Relaxed structures from a DFT study of the fcc Cu(111) / about 15 Å of melt-quenched TiN / fcc Cu(111) junction

They can include metastable forms and reference structures, such as a clean host or a free molecule. Learned potentials proposed many of the starting structures, and made any amorphous part.

One of the parted halves (Cu70N53Ti53), relaxed in r2SCAN with the first 28 atoms held:
176
Lattice="8.7588 0 0 2.1897 8.8496 0 0 0 48" pbc="T T F"
Cu 2.92 0 6.5
Cu 7.299 0 6.5
Cu 0.73 1.264 6.5
Cu 5.109 1.264 6.5
Cu 2.92 2.528 6.5
Cu 7.299 2.528 6.5
Cu 5.109 3.793 6.5
Cu 9.489 3.793 6.5
Cu 2.92 5.057 6.5
Cu 7.299 5.057 6.5
Cu 5.109 6.321 6.5
Cu 9.489 6.321 6.5
Cu 2.92 7.585 6.5
Cu 7.299 7.585 6.5
Cu 1.46 0 8.564
Cu 5.839 0 8.564
Cu 3.65 1.264 8.564
Cu 8.029 1.264 8.564
Cu 1.46 2.528 8.564
Cu 5.839 2.528 8.564
Cu 3.65 3.793 8.564
Cu 8.029 3.793 8.564
Cu 1.46 5.057 8.564
Cu 5.839 5.057 8.564
Cu 3.65 6.321 8.564
Cu 8.029 6.321 8.564
Cu 5.839 7.585 8.564
Cu 10.219 7.585 8.564
Cu 4.361 0.033 10.646
Cu 6.554 1.24 10.615
Cu 2.188 1.277 10.648
Cu 8.77 2.517 10.604
Cu 2.207 3.801 10.631
Cu 6.55 3.782 10.581
Cu 4.4 5.06 10.647
Cu 8.767 5.059 10.579
Cu 2.222 6.331 10.636
Cu 6.561 6.348 10.586
Cu 8.756 7.58 10.605
Cu 2.191 8.844 10.644
Cu 4.381 2.54 10.661
Cu 4.384 7.605 10.656
Cu 7.249 5.053 12.544
Cu 7.266 2.501 12.573
Cu 9.479 3.802 12.634
Cu 9.517 6.313 12.62
Cu 7.271 7.628 12.643
Cu 0.724 1.235 12.717
Cu 2.936 2.54 12.749
Cu 2.972 5.045 12.716
Cu 5.118 6.338 12.711
Cu 9.475 8.818 12.684
Cu 2.895 0.035 12.776
Cu 5.121 1.282 12.771
Cu 5.119 3.752 12.796
Cu 2.951 7.597 12.769
Cu 7.852 3.74 14.513
Cu 7.985 6.297 14.498
Cu 7.935 1.318 14.655
Cu 1.358 2.509 14.678
Cu 1.496 5.15 14.679
Cu 5.788 5.059 14.745
Cu 3.713 1.264 14.846
Cu 5.849 7.637 14.795
Cu 10.233 7.586 14.778
Cu 8.047 8.84 14.805
Cu 3.713 6.376 14.869
Cu 3.745 3.763 15.003
Cu 1.436 0.058 15.052
Cu 5.873 2.495 15.451
N 1.955 3.712 16.054
N 7.419 5.122 16.079
Ti 8.889 4.006 16.787
Ti 8.602 6.746 16.849
N 1.339 0.355 17.07
Ti 2.762 5.122 17.165
Ti 7.84 1.384 17.293
Ti 2.349 2.16 17.346
Ti 5.872 5.593 17.331
Ti 5.294 8.263 17.311
N 9.381 8.428 17.411
N 6.94 7.126 17.924
Ti 2.534 7.824 17.879
N 4.02 1.055 17.986
N 4.078 6.524 18.021
N 9.286 2.596 18.15
N 9.582 5.485 18.083
Ti 5.092 2.705 18.182
N 3.241 3.71 18.545
Ti 7.83 8.756 18.659
N 6.711 1.838 18.913
N 6.016 4.616 18.996
Ti 7.865 5.768 19.339
Ti 1.408 4.059 19.413
N 2.279 8.633 19.637
Ti 4.162 4.974 19.758
Ti 8.621 1.874 19.915
N 8.458 7.467 20.143
N 8.332 3.972 20.267
Ti 4.034 8.801 20.496
N 1.835 2.014 20.686
Ti 6.394 3.45 20.675
N 5.997 8.781 20.769
Ti 10.37 7.266 20.91
Ti 3.888 1.814 21
N 2.058 5.233 20.967
N 5.79 1.648 21.645
N 4.845 4.456 21.644
Ti 7.803 8.447 21.662
N 3.646 7.34 21.791
Ti 9.037 4.356 22.02
Ti 3.3 5.497 22.527
N 9.631 8.29 22.488
Ti 1.561 2.008 22.648
Ti 7.474 1.505 22.67
Ti 5.274 8.264 22.693
N 7.245 3.558 22.864
N 3.512 1.675 22.988
N 6.954 7.302 23.114
Ti 6.409 5.352 23.205
Ti 5.235 2.911 23.381
Ti 2.704 8.336 23.357
N 1.457 3.804 23.597
Ti 8.95 6.921 23.872
N 2.162 6.572 24.072
N 8.793 1.33 24.226
N 4.582 4.925 24.314
Ti 8.409 3.366 24.6
N 4.604 8.222 24.692
Ti 3.514 1.089 24.831
N 7.646 5.409 24.766
Ti 2.91 3.811 24.968
Ti 6.533 7.296 25.234
N 4.95 2.517 25.321
Ti 3.561 6.503 25.329
Ti 6.194 0.821 25.616
N 8.5 7.732 25.683
Ti 0.989 0.707 25.918
N 2.422 2.165 26.079
Ti 6.097 4.316 26.107
N 2.306 5.067 26.417
Ti 8.575 5.79 26.535
N 8.136 3.792 26.748
N 6.525 6.26 26.999
N 3.32 7.7 26.969
Ti 4.289 2.206 27.222
Ti 1.329 3.415 27.246
N 5.891 0.993 27.622
Ti 7.549 2.18 27.677
N 0.623 1.476 27.809
N 5.116 3.835 27.89
Ti 2.525 6.26 27.925
Ti 7.626 7.893 27.952
N 9.378 6.818 28.34
Ti 4.3 8.845 28.336
Ti 5.719 5.641 28.68
N 3.377 1.599 29.023
N 1.498 3.917 29.25
N 5.738 7.723 29.177
N 3.841 5.664 29.345
Ti 3.688 3.657 29.496
Ti 5.52 1.418 29.581
Ti 0.689 2.092 29.676
N 7.43 2.224 29.728
Ti 10.022 8.142 29.838
Ti 9.256 5.451 29.88
N 1.007 0.078 30.149
N 7.174 5.394 30.201
N 8.108 8.516 30.174
Ti 2.861 0.587 30.737
Ti 3.635 7.06 30.705
N 4.947 2.979 30.797
Ti 6.721 3.626 30.775
Ti 6.745 7.263 30.754
N 1.643 6.626 30.892
N 5.21 7.76 31.748

One of the parted halves (Cu70N53Ti53, net moment 1.5 μB), relaxed in r2SCAN with the first 28 atoms held:
176
Lattice="8.7588 0 0 2.1897 8.8496 0 0 0 48" pbc="T T F"
Cu 2.92 0 6.5
Cu 7.299 0 6.5
Cu 0.73 1.264 6.5
Cu 5.109 1.264 6.5
Cu 2.92 2.528 6.5
Cu 7.299 2.528 6.5
Cu 5.109 3.793 6.5
Cu 9.489 3.793 6.5
Cu 2.92 5.057 6.5
Cu 7.299 5.057 6.5
Cu 5.109 6.321 6.5
Cu 9.489 6.321 6.5
Cu 2.92 7.585 6.5
Cu 7.299 7.585 6.5
Cu 1.46 0 8.564
Cu 5.839 0 8.564
Cu 3.65 1.264 8.564
Cu 8.029 1.264 8.564
Cu 1.46 2.528 8.564
Cu 5.839 2.528 8.564
Cu 3.65 3.793 8.564
Cu 8.029 3.793 8.564
Cu 1.46 5.057 8.564
Cu 5.839 5.057 8.564
Cu 3.65 6.321 8.564
Cu 8.029 6.321 8.564
Cu 5.839 7.585 8.564
Cu 10.219 7.585 8.564
Cu 4.358 0.034 10.646
Cu 6.55 1.24 10.613
Cu 2.185 1.278 10.648
Cu 8.767 2.518 10.604
Cu 2.204 3.802 10.631
Cu 6.546 3.783 10.58
Cu 4.397 5.061 10.647
Cu 8.764 5.059 10.578
Cu 2.219 6.332 10.636
Cu 6.558 6.349 10.585
Cu 8.753 7.581 10.604
Cu 2.188 8.845 10.644
Cu 4.377 2.541 10.662
Cu 4.381 7.606 10.656
Cu 7.242 5.054 12.542
Cu 7.259 2.501 12.57
Cu 9.472 3.804 12.633
Cu 9.51 6.314 12.619
Cu 7.264 7.63 12.643
Cu 0.718 1.238 12.717
Cu 2.967 5.047 12.718
Cu 5.112 6.341 12.711
Cu 9.469 8.819 12.682
Cu 2.889 0.037 12.776
Cu 5.114 1.284 12.771
Cu 2.929 2.543 12.751
Cu 5.112 3.753 12.798
Cu 2.945 7.599 12.769
Cu 7.84 3.741 14.51
Cu 7.976 6.298 14.495
Cu 7.925 1.32 14.652
Cu 1.347 2.514 14.679
Cu 5.778 5.062 14.743
Cu 1.485 5.153 14.677
Cu 3.701 1.269 14.847
Cu 5.838 7.642 14.797
Cu 10.223 7.587 14.777
Cu 8.037 8.842 14.803
Cu 3.704 6.38 14.871
Cu 3.733 3.769 15.012
Cu 1.423 0.063 15.05
Cu 5.86 2.498 15.442
N 1.936 3.722 16.055
N 7.397 5.135 16.079
Ti 8.867 4.021 16.784
Ti 8.578 6.761 16.847
N 1.316 0.369 17.068
Ti 2.737 5.137 17.165
Ti 7.814 1.402 17.292
Ti 2.324 2.175 17.348
Ti 5.846 5.609 17.326
Ti 5.269 8.277 17.312
N 9.354 8.444 17.407
N 6.915 7.141 17.921
Ti 2.508 7.84 17.876
N 3.996 1.07 17.984
N 4.051 6.539 18.025
N 9.259 2.612 18.148
N 9.556 5.501 18.082
Ti 5.066 2.722 18.178
N 3.214 3.725 18.547
Ti 7.805 8.772 18.655
N 6.684 1.854 18.91
N 5.989 4.631 18.992
Ti 7.838 5.784 19.336
Ti 1.381 4.074 19.414
N 2.249 8.65 19.633
Ti 4.137 4.993 19.752
Ti 8.59 1.891 19.913
N 8.429 7.484 20.141
N 8.303 3.988 20.265
Ti 4.003 8.819 20.492
N 1.805 2.031 20.684
Ti 6.365 3.467 20.672
N 5.966 8.798 20.768
Ti 10.34 7.284 20.907
Ti 3.857 1.832 20.997
N 2.026 5.251 20.968
N 5.759 1.666 21.642
N 4.818 4.477 21.64
Ti 7.773 8.465 21.659
N 3.616 7.358 21.787
Ti 9.006 4.372 22.019
Ti 3.273 5.518 22.522
N 9.6 8.308 22.485
Ti 1.529 2.025 22.646
Ti 7.442 1.522 22.669
Ti 5.243 8.28 22.689
N 7.213 3.573 22.863
N 3.481 1.694 22.986
N 6.925 7.319 23.11
Ti 6.379 5.369 23.2
Ti 5.203 2.929 23.379
Ti 2.673 8.353 23.353
N 1.421 3.818 23.598
Ti 8.919 6.94 23.871
N 2.131 6.588 24.067
N 8.762 1.346 24.223
N 4.549 4.942 24.309
Ti 8.376 3.383 24.599
N 4.573 8.239 24.688
Ti 3.483 1.105 24.83
N 7.616 5.427 24.762
Ti 2.877 3.827 24.964
Ti 6.499 7.312 25.228
N 4.914 2.539 25.321
Ti 3.529 6.519 25.324
Ti 6.159 0.842 25.614
N 8.465 7.752 25.681
Ti 0.957 0.721 25.915
N 2.39 2.18 26.078
Ti 6.06 4.326 26.107
N 2.274 5.084 26.413
Ti 8.537 5.808 26.533
N 8.102 3.808 26.745
N 6.485 6.273 26.988
N 3.291 7.715 26.966
Ti 4.254 2.225 27.22
Ti 1.295 3.433 27.243
N 5.859 1.015 27.623
Ti 7.519 2.193 27.673
N 0.591 1.492 27.805
N 5.08 3.857 27.884
Ti 2.489 6.282 27.918
Ti 7.585 7.918 27.944
Ti 2.084 0.028 28.334
N 9.341 6.838 28.338
Ti 5.694 5.667 28.673
N 3.342 1.619 29.027
N 5.733 7.733 29.149
N 1.467 3.938 29.239
N 3.809 5.698 29.338
Ti 3.658 3.686 29.482
Ti 5.492 1.454 29.583
Ti 0.653 2.116 29.674
N 7.402 2.249 29.73
Ti 9.977 8.159 29.84
Ti 9.213 5.473 29.876
N 0.962 0.087 30.142
N 7.142 5.425 30.183
N 8.07 8.551 30.187
Ti 2.804 0.61 30.735
Ti 3.58 7.072 30.711
Ti 6.709 7.289 30.747
N 4.913 3.021 30.788
Ti 6.695 3.648 30.812
N 10.351 6.64 30.899
N 5.169 7.778 31.733

One of the parted halves (Cu70), relaxed in r2SCAN with the first 28 atoms held:
70
Lattice="8.7588 0 0 2.1897 8.8496 0 0 0 48" pbc="T T F"
Cu 1.994 0.176 39.038
Cu 6.373 0.176 39.038
Cu 4.183 1.441 39.038
Cu 8.563 1.441 39.038
Cu 1.994 2.705 39.038
Cu 6.373 2.705 39.038
Cu 4.183 3.969 39.038
Cu 8.563 3.969 39.038
Cu 1.994 5.233 39.038
Cu 6.373 5.233 39.038
Cu 4.183 6.497 39.038
Cu 8.563 6.497 39.038
Cu 1.994 7.762 39.038
Cu 6.373 7.762 39.038
Cu 0.534 0.176 41.103
Cu 4.913 0.176 41.103
Cu 2.723 1.441 41.103
Cu 7.103 1.441 41.103
Cu 4.913 2.705 41.103
Cu 9.293 2.705 41.103
Cu 2.723 3.969 41.103
Cu 7.103 3.969 41.103
Cu 4.913 5.233 41.103
Cu 9.293 5.233 41.103
Cu 2.723 6.497 41.103
Cu 7.103 6.497 41.103
Cu 4.913 7.762 41.103
Cu 9.293 7.762 41.103
Cu 1.994 0.159 32.88
Cu 6.373 0.16 32.877
Cu 4.184 1.425 32.879
Cu 8.564 1.423 32.877
Cu 1.995 2.688 32.872
Cu 6.375 2.688 32.88
Cu 4.186 3.952 32.875
Cu 8.565 3.951 32.875
Cu 1.996 5.216 32.873
Cu 6.375 5.216 32.88
Cu 4.186 6.48 32.88
Cu 8.564 6.48 32.877
Cu 1.994 7.745 32.877
Cu 6.374 7.745 32.882
Cu 0.536 0.166 34.921
Cu 4.916 0.168 34.922
Cu 2.726 1.432 34.921
Cu 7.106 1.431 34.921
Cu 4.917 2.697 34.921
Cu 9.297 2.696 34.918
Cu 2.727 3.96 34.916
Cu 7.108 3.959 34.922
Cu 4.917 5.224 34.921
Cu 9.297 5.224 34.918
Cu 2.726 6.488 34.919
Cu 7.107 6.488 34.922
Cu 4.916 7.752 34.923
Cu 9.295 7.753 34.919
Cu 3.455 0.172 36.981
Cu 7.833 0.171 36.98
Cu 1.265 1.436 36.979
Cu 5.644 1.437 36.98
Cu 3.455 2.701 36.979
Cu 7.835 2.7 36.979
Cu 1.266 3.964 36.978
Cu 5.645 3.964 36.98
Cu 3.454 5.229 36.979
Cu 7.835 5.228 36.98
Cu 5.645 6.492 36.981
Cu 10.024 6.493 36.979
Cu 3.454 7.757 36.98
Cu 7.834 7.757 36.98

One of the parted halves (Cu70), relaxed in r2SCAN with the first 28 atoms held:
70
Lattice="8.7588 0 0 2.1897 8.8496 0 0 0 48" pbc="T T F"
Cu 2.92 0 6.5
Cu 7.299 0 6.5
Cu 0.73 1.264 6.5
Cu 5.109 1.264 6.5
Cu 2.92 2.528 6.5
Cu 7.299 2.528 6.5
Cu 5.109 3.793 6.5
Cu 9.489 3.793 6.5
Cu 2.92 5.057 6.5
Cu 7.299 5.057 6.5
Cu 5.109 6.321 6.5
Cu 9.489 6.321 6.5
Cu 2.92 7.585 6.5
Cu 7.299 7.585 6.5
Cu 1.46 0 8.564
Cu 5.839 0 8.564
Cu 3.65 1.264 8.564
Cu 8.029 1.264 8.564
Cu 1.46 2.528 8.564
Cu 5.839 2.528 8.564
Cu 3.65 3.793 8.564
Cu 8.029 3.793 8.564
Cu 1.46 5.057 8.564
Cu 5.839 5.057 8.564
Cu 3.65 6.321 8.564
Cu 8.029 6.321 8.564
Cu 5.839 7.585 8.564
Cu 10.219 7.585 8.564
Cu 4.378 0.004 10.623
Cu 8.757 0.004 10.623
Cu 2.188 1.269 10.622
Cu 6.568 1.269 10.623
Cu 4.378 2.533 10.623
Cu 8.758 2.533 10.623
Cu 2.188 3.797 10.623
Cu 6.568 3.797 10.623
Cu 4.378 5.061 10.623
Cu 8.757 5.061 10.623
Cu 2.188 6.326 10.623
Cu 6.568 6.326 10.623
Cu 4.378 7.59 10.623
Cu 8.757 7.59 10.623
Cu 2.917 0.009 12.682
Cu 7.296 0.009 12.683
Cu 0.727 1.273 12.682
Cu 5.107 1.273 12.682
Cu 2.917 2.537 12.682
Cu 7.296 2.537 12.683
Cu 5.107 3.801 12.682
Cu 9.486 3.802 12.683
Cu 2.917 5.066 12.683
Cu 7.296 5.066 12.682
Cu 5.106 6.33 12.683
Cu 9.486 6.33 12.682
Cu 2.917 7.594 12.682
Cu 7.296 7.594 12.682
Cu 1.459 0.016 14.724
Cu 5.839 0.017 14.725
Cu 3.649 1.281 14.723
Cu 8.028 1.281 14.725
Cu 1.459 2.545 14.725
Cu 5.839 2.545 14.725
Cu 3.649 3.809 14.724
Cu 8.029 3.81 14.725
Cu 1.46 5.074 14.725
Cu 5.839 5.073 14.725
Cu 3.649 6.338 14.725
Cu 8.028 6.338 14.725
Cu 5.839 7.602 14.725
Cu 10.218 7.602 14.725

One of the parted halves (Cu70N53Ti53), relaxed in r2SCAN with the first 28 atoms held:
176
Lattice="8.7588 0 0 2.1897 8.8496 0 0 0 48" pbc="T T F"
Cu 1.547 0.795 38.443
Cu 5.927 0.795 38.443
Cu 3.737 2.059 38.443
Cu 8.117 2.059 38.443
Cu 1.547 3.323 38.443
Cu 5.927 3.323 38.443
Cu 3.737 4.588 38.443
Cu 8.117 4.588 38.443
Cu 1.547 5.852 38.443
Cu 5.927 5.852 38.443
Cu 3.737 7.116 38.443
Cu 8.117 7.116 38.443
Cu 5.927 8.38 38.443
Cu 10.306 8.38 38.443
Cu 4.467 0.795 40.508
Cu 8.847 0.795 40.508
Cu 2.277 2.059 40.508
Cu 6.657 2.059 40.508
Cu 4.467 3.323 40.508
Cu 8.847 3.323 40.508
Cu 2.277 4.588 40.508
Cu 6.657 4.588 40.508
Cu 4.467 5.852 40.508
Cu 8.847 5.852 40.508
Cu 2.277 7.116 40.508
Cu 6.657 7.116 40.508
Cu 4.467 8.38 40.508
Cu 8.847 8.38 40.508
N 3.099 6.935 16.333
N 6.927 3.255 16.427
N 6.59 6.723 16.508
N 3.53 4.27 17.006
Ti 7.408 4.993 17.028
Ti 2.014 5.501 17.09
Ti 4.831 6.196 17.129
N 1.02 1.302 17.295
Ti 5.202 3.192 17.289
Ti 7.376 8.42 17.285
N 4.186 1.306 17.45
Ti 7.989 1.933 17.475
Ti 2.546 2.474 17.536
N 7.02 0.275 17.575
Ti 2.785 8.172 17.622
N 9.055 4.733 18.101
N 5.99 4.801 18.434
N 4.482 7.524 18.616
N 1.915 6.662 18.736
Ti 3.301 0.392 19.123
N 7.209 7.858 19.206
N 7.746 2.272 19.436
N 2.783 2.84 19.395
Ti 6.317 0.807 19.485
Ti 7.806 4.182 19.632
Ti 1.993 4.681 19.652
Ti 8.931 6.913 19.73
Ti 5.748 6.326 19.922
Ti 4.786 3.734 20.137
N 3.788 5.468 20.293
Ti 3.081 7.433 20.29
N 4.681 1.245 20.456
N 9.834 8.519 20.565
N 1.776 0.393 20.658
Ti 8.692 1.377 20.922
N 9.214 5.325 20.944
N 6.429 4.561 21.051
Ti 2.926 2.047 21.184
Ti 6.833 8.399 21.648
N 4.272 3.385 22
N 5.611 6.899 22.023
Ti 7.62 5.703 22.151
Ti 4.052 5.518 22.297
Ti 1.18 4.177 22.426
N 2.798 7.137 22.404
N 1.408 2.201 22.53
N 7.182 1.457 22.615
Ti 6.265 3.268 22.571
Ti 9.871 8.228 22.561
Ti 3.997 8.832 22.693
N 3.682 0.705 23.168
N 7.999 7.617 23.295
N 8.222 4.192 23.452
Ti 3.457 2.701 23.726
Ti 5.62 0.878 23.842
Ti 8.717 2.018 23.815
N 2.684 4.685 23.764
Ti 6.022 6.843 24.118
N 0.443 0.155 24.319
N 5.368 2.984 24.418
Ti 2.846 6.928 24.518
Ti 2.597 0.275 25.173
Ti 6.977 3.908 25.155
N 9.974 6.295 25.341
Ti 1.321 4.308 25.359
Ti 4.195 4.601 25.387
Ti 8.505 7.529 25.354
N 8.636 2.748 25.637
N 6.33 0.58 25.663
N 2.967 2.801 25.747
N 6.056 5.453 25.796
N 6.439 7.917 25.799
Ti 4.986 2.076 26.257
Ti 8.535 0.538 26.354
N 3.477 8.055 26.513
Ti 5.05 6.913 26.827
N 6.443 3.033 27.073
Ti 2.254 6.325 27.24
N 1.172 4.623 27.384
N 3.98 5.08 27.526
N 9.53 7.969 27.476
Ti 7.453 8.634 27.502
Ti 8.425 3.285 27.616
Ti 2.401 0.574 27.731
Ti 2.68 3.326 27.73
N 0.955 1.784 27.797
Ti 5.957 4.763 27.874
N 4.073 1.631 28.08
N 5.628 7.875 28.636
Ti 6.027 2.032 28.779
N 7.729 5.049 28.766
N 2.544 6.485 29.325
Ti 9.824 8.06 29.443
N 7.784 2.384 29.482
Ti 9.599 5.138 29.494
N 5.771 0.088 29.554
Ti 3.685 4.904 29.707
Ti 7.069 6.757 29.714
Ti 0.832 1.929 29.814
N 2.182 3.566 29.784
Ti 4.006 0.678 29.941
N 5.539 5.473 30.029
Ti 3.979 7.695 30.037
Ti 6.897 3.942 30.323
N 0.373 0.108 30.461
N 8.945 6.702 30.509
Cu 1.621 3.414 31.856
Cu 1.641 0.791 32.131
Cu 5.908 0.807 32.128
Cu 5.889 5.792 32.087
Cu 3.746 2.049 32.219
Cu 1.57 5.906 32.228
Cu 8.123 7.123 32.235
Cu 5.899 8.305 32.199
Cu 10.405 8.462 32.228
Cu 8.132 2.153 32.295
Cu 5.827 3.235 32.425
Cu 3.737 4.566 32.416
Cu 8.188 4.593 32.354
Cu 3.763 7.025 32.463
Cu 2.259 2.086 34.21
Cu 8.867 8.391 34.237
Cu 4.484 0.784 34.276
Cu 8.88 0.799 34.305
Cu 6.683 2.018 34.345
Cu 8.877 3.328 34.336
Cu 2.229 4.601 34.295
Cu 6.656 4.591 34.309
Cu 6.659 7.097 34.254
Cu 4.479 8.402 34.346
Cu 4.432 3.303 34.422
Cu 4.51 5.83 34.412
Cu 8.853 5.884 34.356
Cu 2.259 7.136 34.359
Cu 7.394 8.372 36.344
Cu 3.015 0.814 36.358
Cu 7.397 0.773 36.381
Cu 0.825 2.049 36.371
Cu 5.207 2.038 36.391
Cu 2.978 3.323 36.385
Cu 7.389 3.316 36.377
Cu 5.208 4.574 36.424
Cu 9.567 4.587 36.392
Cu 3.001 5.846 36.385
Cu 7.379 5.85 36.382
Cu 5.214 7.128 36.394
Cu 9.569 7.125 36.401
Cu 3.015 8.38 36.4

One of the parted halves (Cu70N53Ti53, net moment 1.7 μB), relaxed in r2SCAN with the first 28 atoms held:
176
Lattice="8.7588 0 0 2.1897 8.8496 0 0 0 48" pbc="T T F"
Cu 1.547 0.795 38.443
Cu 5.927 0.795 38.443
Cu 3.737 2.059 38.443
Cu 8.117 2.059 38.443
Cu 1.547 3.323 38.443
Cu 5.927 3.323 38.443
Cu 3.737 4.588 38.443
Cu 8.117 4.588 38.443
Cu 1.547 5.852 38.443
Cu 5.927 5.852 38.443
Cu 3.737 7.116 38.443
Cu 8.117 7.116 38.443
Cu 5.927 8.38 38.443
Cu 10.306 8.38 38.443
Cu 4.467 0.795 40.508
Cu 8.847 0.795 40.508
Cu 2.277 2.059 40.508
Cu 6.657 2.059 40.508
Cu 4.467 3.323 40.508
Cu 8.847 3.323 40.508
Cu 2.277 4.588 40.508
Cu 6.657 4.588 40.508
Cu 4.467 5.852 40.508
Cu 8.847 5.852 40.508
Cu 2.277 7.116 40.508
Cu 6.657 7.116 40.508
Cu 4.467 8.38 40.508
Cu 8.847 8.38 40.508
N 3.123 6.918 16.342
N 6.965 3.25 16.426
N 6.585 6.712 16.512
N 3.542 4.227 16.969
Ti 7.461 4.988 17.001
Ti 1.995 5.482 17.058
Ti 4.841 6.175 17.14
N 1.035 1.286 17.328
Ti 5.218 3.179 17.272
Ti 7.379 8.407 17.277
N 4.189 1.292 17.457
Ti 8.001 1.925 17.486
Ti 2.565 2.467 17.537
N 7.016 0.28 17.572
Ti 2.782 8.149 17.621
N 9.058 4.716 18.144
N 6.004 4.796 18.425
N 4.476 7.506 18.622
N 1.889 6.672 18.738
Ti 3.291 0.368 19.119
N 7.207 7.844 19.192
N 7.705 2.27 19.438
N 2.789 2.868 19.398
Ti 6.304 0.79 19.488
Ti 7.787 4.183 19.63
Ti 1.98 4.694 19.659
Ti 8.92 6.911 19.735
Ti 5.736 6.327 19.935
Ti 4.767 3.74 20.122
N 3.78 5.472 20.293
Ti 3.063 7.433 20.289
N 4.661 1.225 20.451
N 1.761 0.395 20.65
N 9.815 8.517 20.57
Ti 8.672 1.378 20.925
N 9.196 5.325 20.954
N 6.412 4.566 21.053
Ti 2.902 2.047 21.171
Ti 6.811 8.398 21.657
N 4.258 3.377 21.985
N 5.593 6.894 22.03
Ti 7.605 5.701 22.161
Ti 4.028 5.518 22.303
Ti 1.165 4.172 22.426
N 2.782 7.136 22.403
N 1.39 2.195 22.526
N 7.162 1.46 22.615
Ti 6.242 3.269 22.567
Ti 9.858 8.232 22.567
Ti 3.977 8.831 22.69
N 3.665 0.703 23.166
N 7.983 7.615 23.294
N 8.21 4.191 23.457
Ti 3.44 2.697 23.72
Ti 5.603 0.876 23.842
Ti 8.699 2.017 23.814
N 2.671 4.681 23.763
Ti 6 6.836 24.12
N 0.421 0.153 24.316
N 5.349 2.982 24.414
Ti 2.829 6.929 24.52
Ti 2.577 0.276 25.17
Ti 6.959 3.906 25.153
N 9.957 6.291 25.338
Ti 1.302 4.304 25.354
Ti 4.176 4.597 25.384
Ti 8.485 7.524 25.354
N 8.616 2.743 25.637
N 6.31 0.576 25.665
N 2.948 2.795 25.742
N 6.038 5.451 25.797
N 6.416 7.917 25.798
Ti 4.968 2.072 26.255
Ti 8.513 0.536 26.352
N 3.458 8.054 26.51
Ti 5.028 6.91 26.826
N 6.425 3.03 27.071
Ti 2.233 6.322 27.239
N 1.152 4.62 27.381
N 3.96 5.076 27.524
N 9.508 7.961 27.476
Ti 7.434 8.631 27.502
Ti 8.405 3.282 27.614
Ti 2.381 0.571 27.729
Ti 2.661 3.323 27.726
N 0.935 1.781 27.796
Ti 5.937 4.76 27.872
N 4.054 1.628 28.077
N 5.608 7.873 28.635
Ti 6.008 2.029 28.777
N 7.708 5.045 28.764
N 2.526 6.482 29.324
Ti 9.804 8.058 29.441
N 7.766 2.382 29.48
Ti 9.579 5.134 29.492
N 5.752 0.088 29.554
Ti 3.666 4.9 29.705
Ti 7.049 6.754 29.713
Ti 0.814 1.926 29.812
N 2.163 3.562 29.78
Ti 3.986 0.677 29.94
N 5.519 5.471 30.03
Ti 3.96 7.692 30.037
Ti 6.877 3.939 30.322
N 0.357 0.106 30.459
N 8.925 6.7 30.501
Cu 1.617 3.411 31.852
Cu 1.637 0.79 32.129
Cu 5.902 0.804 32.124
Cu 5.885 5.79 32.09
Cu 3.743 2.049 32.218
Cu 1.57 5.901 32.231
Cu 8.12 7.119 32.232
Cu 5.894 8.302 32.198
Cu 10.401 8.46 32.227
Cu 8.127 2.151 32.295
Cu 8.184 4.59 32.347
Cu 5.826 3.232 32.43
Cu 3.735 4.563 32.416
Cu 3.759 7.024 32.464
Cu 2.257 2.085 34.209
Cu 8.864 8.389 34.235
Cu 4.482 0.783 34.275
Cu 8.878 0.797 34.304
Cu 6.681 2.016 34.346
Cu 8.875 3.327 34.333
Cu 2.229 4.598 34.297
Cu 6.655 4.59 34.31
Cu 6.657 7.096 34.254
Cu 4.477 8.401 34.346
Cu 4.43 3.302 34.424
Cu 4.508 5.829 34.412
Cu 8.851 5.882 34.353
Cu 2.257 7.136 34.359
Cu 7.393 8.372 36.344
Cu 3.014 0.814 36.358
Cu 7.396 0.772 36.381
Cu 0.824 2.049 36.371
Cu 5.207 2.038 36.391
Cu 2.977 3.322 36.385
Cu 7.389 3.316 36.377
Cu 5.208 4.573 36.424
Cu 9.566 4.587 36.392
Cu 3 5.845 36.385
Cu 7.378 5.85 36.381
Cu 5.213 7.127 36.393
Cu 9.568 7.124 36.401
Cu 3.014 8.379 36.401
